Relaxed structures from a DFT study of CH3I adsorbed on Mo(111)

They can include metastable forms and reference structures, such as a clean host or a free molecule. Learned potentials proposed many of the starting structures, and made any amorphous part.

A slab (CH3IMo84), relaxed in rev-vdW-DF2 with the first 42 atoms held:
89
Lattice="11.7814 0 0 -5.8907 10.203 0 0 0 27.5" pbc="T T F"
Mo 9.257 0.486 6
Mo 1.683 1.943 6
Mo 5.891 3.401 6
Mo -1.683 4.859 6
Mo 2.525 6.316 6
Mo 6.732 7.774 6
Mo -0.841 9.231 6
Mo 6.732 0.972 6.909
Mo -0.841 2.429 6.909
Mo 3.366 3.887 6.909
Mo 7.574 5.344 6.909
Mo 0 6.802 6.909
Mo 4.208 8.26 6.909
Mo -3.366 9.717 6.909
Mo 0 0 7.818
Mo 4.208 1.458 7.818
Mo 8.415 2.915 7.818
Mo 0.842 4.373 7.818
Mo 5.049 5.83 7.818
Mo -2.525 7.288 7.818
Mo 1.683 8.745 7.818
Mo 9.257 0.486 8.727
Mo 1.683 1.943 8.727
Mo 5.891 3.401 8.727
Mo -1.683 4.859 8.727
Mo 2.525 6.316 8.727
Mo 6.732 7.774 8.727
Mo -0.841 9.231 8.727
Mo 6.732 0.972 9.636
Mo -0.841 2.429 9.636
Mo 3.366 3.887 9.636
Mo 7.574 5.344 9.636
Mo 0 6.802 9.636
Mo 4.208 8.26 9.636
Mo -3.366 9.717 9.636
Mo 0 0 10.545
Mo 4.208 1.458 10.545
Mo 8.415 2.915 10.545
Mo 0.842 4.373 10.545
Mo 5.049 5.83 10.545
Mo -2.525 7.288 10.545
Mo 1.683 8.745 10.545
Mo 9.255 0.486 11.464
Mo 1.682 1.944 11.466
Mo 5.894 3.4 11.463
Mo -1.685 4.861 11.464
Mo 2.525 6.316 11.462
Mo 6.733 7.776 11.47
Mo -0.843 9.234 11.468
Mo 6.73 0.97 12.396
Mo -0.845 2.423 12.395
Mo 3.368 3.881 12.395
Mo 7.572 5.341 12.398
Mo -0.002 6.8 12.398
Mo 4.207 8.256 12.397
Mo -3.367 9.709 12.388
Mo 4.202 1.452 13.292
Mo 8.414 2.913 13.286
Mo 0.836 4.376 13.29
Mo 5.041 5.825 13.289
Mo -2.532 7.296 13.296
Mo 1.681 8.746 13.29
Mo 5.888 10.2 13.294
Mo 1.678 1.941 14.248
Mo 9.262 0.479 14.295
Mo 5.883 3.39 14.292
Mo -1.691 4.861 14.29
Mo 2.517 6.313 14.286
Mo 6.723 7.772 14.29
Mo -0.846 9.233 14.289
Mo 6.734 0.97 15.024
Mo -0.846 2.433 15.025
Mo 3.357 3.884 15.026
Mo 7.563 5.343 15.02
Mo -0.003 6.809 15.023
Mo 4.198 8.249 15.026
Mo -3.365 9.689 15.064
Mo 8.408 2.908 15.741
Mo 0.826 4.382 15.736
Mo 5.041 5.815 15.742
Mo 1.683 8.743 15.744
Mo 4.246 1.49 15.768
Mo -2.518 7.236 15.752
Mo 5.82 10.197 15.77
I 2.077 0.759 17.614
H -3.927 8.531 18.923
H -2.198 9.109 18.872
C -3.235 9.356 19.119
H -3.35 9.787 20.118

A slab (CH3IMo84), relaxed in rev-vdW-DF2 with the first 42 atoms held:
89
Lattice="11.7814 0 0 -5.8907 10.203 0 0 0 27.5" pbc="T T F"
Mo 9.257 0.486 6
Mo 1.683 1.943 6
Mo 5.891 3.401 6
Mo -1.683 4.859 6
Mo 2.525 6.316 6
Mo 6.732 7.774 6
Mo -0.841 9.231 6
Mo 6.732 0.972 6.909
Mo -0.841 2.429 6.909
Mo 3.366 3.887 6.909
Mo 7.574 5.344 6.909
Mo 0 6.802 6.909
Mo 4.208 8.26 6.909
Mo -3.366 9.717 6.909
Mo 0 0 7.818
Mo 4.208 1.458 7.818
Mo 8.415 2.915 7.818
Mo 0.842 4.373 7.818
Mo 5.049 5.83 7.818
Mo -2.525 7.288 7.818
Mo 1.683 8.745 7.818
Mo 9.257 0.486 8.727
Mo 1.683 1.943 8.727
Mo 5.891 3.401 8.727
Mo -1.683 4.859 8.727
Mo 2.525 6.316 8.727
Mo 6.732 7.774 8.727
Mo -0.841 9.231 8.727
Mo 6.732 0.972 9.636
Mo -0.841 2.429 9.636
Mo 3.366 3.887 9.636
Mo 7.574 5.344 9.636
Mo 0 6.802 9.636
Mo 4.208 8.26 9.636
Mo -3.366 9.717 9.636
Mo 0 0 10.545
Mo 4.208 1.458 10.545
Mo 8.415 2.915 10.545
Mo 0.842 4.373 10.545
Mo 5.049 5.83 10.545
Mo -2.525 7.288 10.545
Mo 1.683 8.745 10.545
Mo 9.255 0.485 11.464
Mo 1.683 1.942 11.463
Mo 5.892 3.402 11.469
Mo -1.683 4.86 11.466
Mo 2.527 6.316 11.463
Mo 6.734 7.774 11.47
Mo -0.84 9.232 11.464
Mo 6.732 0.968 12.396
Mo -0.845 2.423 12.395
Mo 3.366 3.882 12.397
Mo 7.567 5.341 12.387
Mo -0.003 6.801 12.395
Mo 4.206 8.255 12.399
Mo -3.368 9.711 12.396
Mo 11.775 0.005 13.29
Mo 4.203 1.454 13.289
Mo 8.406 2.918 13.291
Mo 0.841 4.37 13.289
Mo 5.052 5.828 13.298
Mo -2.533 7.286 13.294
Mo 1.677 8.742 13.287
Mo -1.689 4.854 14.247
Mo 9.242 0.491 14.294
Mo 1.676 1.945 14.288
Mo 5.889 3.399 14.29
Mo 2.523 6.315 14.289
Mo 6.726 7.773 14.289
Mo -0.859 9.225 14.293
Mo 6.722 0.961 15.025
Mo -0.845 2.432 15.027
Mo 3.365 3.877 15.021
Mo -0.002 6.794 15.023
Mo 4.207 8.26 15.022
Mo -3.376 9.723 15.026
Mo 7.542 5.348 15.063
Mo 11.762 0.004 15.743
Mo 4.196 1.449 15.744
Mo 0.847 4.369 15.738
Mo 1.672 8.742 15.741
Mo 8.41 2.852 15.768
Mo 4.986 5.837 15.756
Mo -2.505 7.341 15.767
I -2.941 5.091 17.621
H 6.417 4.637 18.864
H 6.781 6.424 18.893
C 7.147 5.415 19.107
H 7.567 5.313 20.112

A slab (CH3IMo84), relaxed in rev-vdW-DF2 with the first 42 atoms held:
89
Lattice="11.7814 0 0 -5.8907 10.203 0 0 0 27.5" pbc="T T F"
Mo 9.257 0.486 6
Mo 1.683 1.943 6
Mo 5.891 3.401 6
Mo -1.683 4.859 6
Mo 2.525 6.316 6
Mo 6.732 7.774 6
Mo -0.841 9.231 6
Mo 6.732 0.972 6.909
Mo -0.841 2.429 6.909
Mo 3.366 3.887 6.909
Mo 7.574 5.344 6.909
Mo 0 6.802 6.909
Mo 4.208 8.26 6.909
Mo -3.366 9.717 6.909
Mo 0 0 7.818
Mo 4.208 1.458 7.818
Mo 8.415 2.915 7.818
Mo 0.842 4.373 7.818
Mo 5.049 5.83 7.818
Mo -2.525 7.288 7.818
Mo 1.683 8.745 7.818
Mo 9.257 0.486 8.727
Mo 1.683 1.943 8.727
Mo 5.891 3.401 8.727
Mo -1.683 4.859 8.727
Mo 2.525 6.316 8.727
Mo 6.732 7.774 8.727
Mo -0.841 9.231 8.727
Mo 6.732 0.972 9.636
Mo -0.841 2.429 9.636
Mo 3.366 3.887 9.636
Mo 7.574 5.344 9.636
Mo 0 6.802 9.636
Mo 4.208 8.26 9.636
Mo -3.366 9.717 9.636
Mo 0 0 10.545
Mo 4.208 1.458 10.545
Mo 8.415 2.915 10.545
Mo 0.842 4.373 10.545
Mo 5.049 5.83 10.545
Mo -2.525 7.288 10.545
Mo 1.683 8.745 10.545
Mo 9.255 0.489 11.461
Mo 1.686 1.944 11.466
Mo 5.889 3.401 11.464
Mo -1.681 4.862 11.466
Mo 2.524 6.316 11.467
Mo 6.733 7.774 11.466
Mo -0.845 9.232 11.466
Mo 6.726 0.964 12.393
Mo -0.839 2.424 12.393
Mo 3.365 3.881 12.403
Mo 7.572 5.34 12.401
Mo 0 6.802 12.404
Mo 4.205 8.257 12.372
Mo -3.371 9.716 12.403
Mo 4.204 1.451 13.295
Mo 8.408 2.921 13.285
Mo 0.831 4.37 13.294
Mo 5.044 5.831 13.29
Mo -2.523 7.291 13.296
Mo 1.681 8.743 13.285
Mo 5.884 10.198 13.284
Mo 9.249 0.483 14.22
Mo 1.672 1.928 14.292
Mo 5.879 3.398 14.292
Mo -1.69 4.857 14.293
Mo 2.508 6.306 14.275
Mo 6.738 7.773 14.275
Mo -0.83 9.222 14.297
Mo 6.74 0.96 15.025
Mo -0.853 2.408 15.023
Mo 3.354 3.885 15.023
Mo 7.563 5.351 15.024
Mo 0.011 6.809 15.038
Mo 4.209 8.235 15.004
Mo -3.387 9.716 15.034
Mo 4.202 1.448 15.742
Mo 8.397 2.923 15.732
Mo 0.828 4.361 15.742
Mo 5.042 5.818 15.747
Mo -2.524 7.287 15.744
Mo 11.736 0.005 15.789
Mo 1.699 8.764 15.791
I 3.865 9.238 17.811
H 8.34 1.35 18.338
C 9.103 0.913 18.993
H 10.007 1.52 19.081
H 8.704 0.564 19.951

A slab (CH3IMo84), relaxed in rev-vdW-DF2 with the first 42 atoms held:
89
Lattice="11.7814 0 0 -5.8907 10.203 0 0 0 27.5" pbc="T T F"
Mo 9.257 0.486 6
Mo 1.683 1.943 6
Mo 5.891 3.401 6
Mo -1.683 4.859 6
Mo 2.525 6.316 6
Mo 6.732 7.774 6
Mo -0.841 9.231 6
Mo 6.732 0.972 6.909
Mo -0.841 2.429 6.909
Mo 3.366 3.887 6.909
Mo 7.574 5.344 6.909
Mo 0 6.802 6.909
Mo 4.208 8.26 6.909
Mo -3.366 9.717 6.909
Mo 0 0 7.818
Mo 4.208 1.458 7.818
Mo 8.415 2.915 7.818
Mo 0.842 4.373 7.818
Mo 5.049 5.83 7.818
Mo -2.525 7.288 7.818
Mo 1.683 8.745 7.818
Mo 9.257 0.486 8.727
Mo 1.683 1.943 8.727
Mo 5.891 3.401 8.727
Mo -1.683 4.859 8.727
Mo 2.525 6.316 8.727
Mo 6.732 7.774 8.727
Mo -0.841 9.231 8.727
Mo 6.732 0.972 9.636
Mo -0.841 2.429 9.636
Mo 3.366 3.887 9.636
Mo 7.574 5.344 9.636
Mo 0 6.802 9.636
Mo 4.208 8.26 9.636
Mo -3.366 9.717 9.636
Mo 0 0 10.545
Mo 4.208 1.458 10.545
Mo 8.415 2.915 10.545
Mo 0.842 4.373 10.545
Mo 5.049 5.83 10.545
Mo -2.525 7.288 10.545
Mo 1.683 8.745 10.545
Mo 9.261 0.489 11.463
Mo 1.684 1.944 11.465
Mo 5.891 3.401 11.467
Mo -1.683 4.86 11.466
Mo 2.525 6.315 11.464
Mo 6.732 7.774 11.466
Mo -0.844 9.232 11.465
Mo 6.733 0.964 12.397
Mo -0.84 2.427 12.401
Mo 3.364 3.881 12.402
Mo 7.571 5.34 12.403
Mo 0 6.799 12.387
Mo 4.203 8.257 12.398
Mo -3.369 9.712 12.402
Mo 4.207 1.458 13.291
Mo 8.407 2.911 13.289
Mo 0.834 4.376 13.291
Mo 5.046 5.833 13.29
Mo -2.526 7.286 13.292
Mo 1.681 8.746 13.264
Mo 5.888 10.201 13.291
Mo 9.248 0.479 14.285
Mo 1.677 1.942 14.296
Mo 5.881 3.401 14.299
Mo -1.699 4.849 14.287
Mo 2.516 6.322 14.266
Mo 6.729 7.774 14.3
Mo -0.842 9.229 14.266
Mo 6.733 0.946 15.027
Mo -0.849 2.429 15.022
Mo 3.352 3.895 15.023
Mo 7.571 5.341 15.026
Mo -0.006 6.799 15.017
Mo 4.181 8.261 15.027
Mo -3.359 9.71 15.025
Mo 4.196 1.456 15.738
Mo 8.402 2.903 15.74
Mo 0.824 4.37 15.748
Mo 5.043 5.827 15.737
Mo -2.529 7.277 15.749
Mo 5.881 10.2 15.739
Mo 1.691 8.76 15.8
I 0.617 7.503 18.102
H 2.698 8.332 19.76
H 1.381 9.59 19.784
C 1.631 8.531 19.881
H 1.208 8.072 20.778

A slab (CH3IMo84), relaxed in rev-vdW-DF2 with the first 42 atoms held:
89
Lattice="11.7814 0 0 -5.8907 10.203 0 0 0 27.5" pbc="T T F"
Mo 9.257 0.486 6
Mo 1.683 1.943 6
Mo 5.891 3.401 6
Mo -1.683 4.859 6
Mo 2.525 6.316 6
Mo 6.732 7.774 6
Mo -0.841 9.231 6
Mo 6.732 0.972 6.909
Mo -0.841 2.429 6.909
Mo 3.366 3.887 6.909
Mo 7.574 5.344 6.909
Mo 0 6.802 6.909
Mo 4.208 8.26 6.909
Mo -3.366 9.717 6.909
Mo 0 0 7.818
Mo 4.208 1.458 7.818
Mo 8.415 2.915 7.818
Mo 0.842 4.373 7.818
Mo 5.049 5.83 7.818
Mo -2.525 7.288 7.818
Mo 1.683 8.745 7.818
Mo 9.257 0.486 8.727
Mo 1.683 1.943 8.727
Mo 5.891 3.401 8.727
Mo -1.683 4.859 8.727
Mo 2.525 6.316 8.727
Mo 6.732 7.774 8.727
Mo -0.841 9.231 8.727
Mo 6.732 0.972 9.636
Mo -0.841 2.429 9.636
Mo 3.366 3.887 9.636
Mo 7.574 5.344 9.636
Mo 0 6.802 9.636
Mo 4.208 8.26 9.636
Mo -3.366 9.717 9.636
Mo 0 0 10.545
Mo 4.208 1.458 10.545
Mo 8.415 2.915 10.545
Mo 0.842 4.373 10.545
Mo 5.049 5.83 10.545
Mo -2.525 7.288 10.545
Mo 1.683 8.745 10.545
Mo 9.256 0.487 11.467
Mo 1.686 1.946 11.467
Mo 5.891 3.4 11.466
Mo -1.682 4.856 11.466
Mo 2.524 6.316 11.466
Mo 6.736 7.774 11.461
Mo -0.841 9.234 11.464
Mo 6.729 0.968 12.402
Mo -0.841 2.421 12.403
Mo 3.369 3.884 12.403
Mo 7.571 5.337 12.392
Mo -0.002 6.798 12.399
Mo 4.207 8.254 12.373
Mo -3.368 9.717 12.394
Mo 4.2 1.46 13.295
Mo 8.411 2.92 13.295
Mo 0.836 4.364 13.296
Mo 5.043 5.832 13.285
Mo -2.522 7.285 13.286
Mo 1.68 8.744 13.293
Mo 5.883 10.201 13.285
Mo 6.724 7.771 14.219
Mo 9.246 0.494 14.274
Mo 1.66 1.931 14.293
Mo 5.875 3.411 14.295
Mo -1.69 4.857 14.292
Mo 2.512 6.304 14.271
Mo -0.847 9.235 14.291
Mo 6.732 0.97 15.025
Mo -0.848 2.408 15.036
Mo 3.365 3.897 15.033
Mo 7.558 5.357 15.025
Mo 0.002 6.797 15.023
Mo 4.18 8.259 15.007
Mo -3.387 9.706 15.023
Mo 4.192 1.455 15.741
Mo 8.399 2.919 15.743
Mo 0.831 4.362 15.746
Mo -2.517 7.282 15.734
Mo 1.663 8.742 15.75
Mo 5.058 5.847 15.788
Mo 5.89 10.17 15.788
I 5.202 8.072 17.812
H 7.698 6.994 18.3
C 7.178 7.701 18.958
H -4.124 8.682 19.013
H 6.913 7.277 19.931
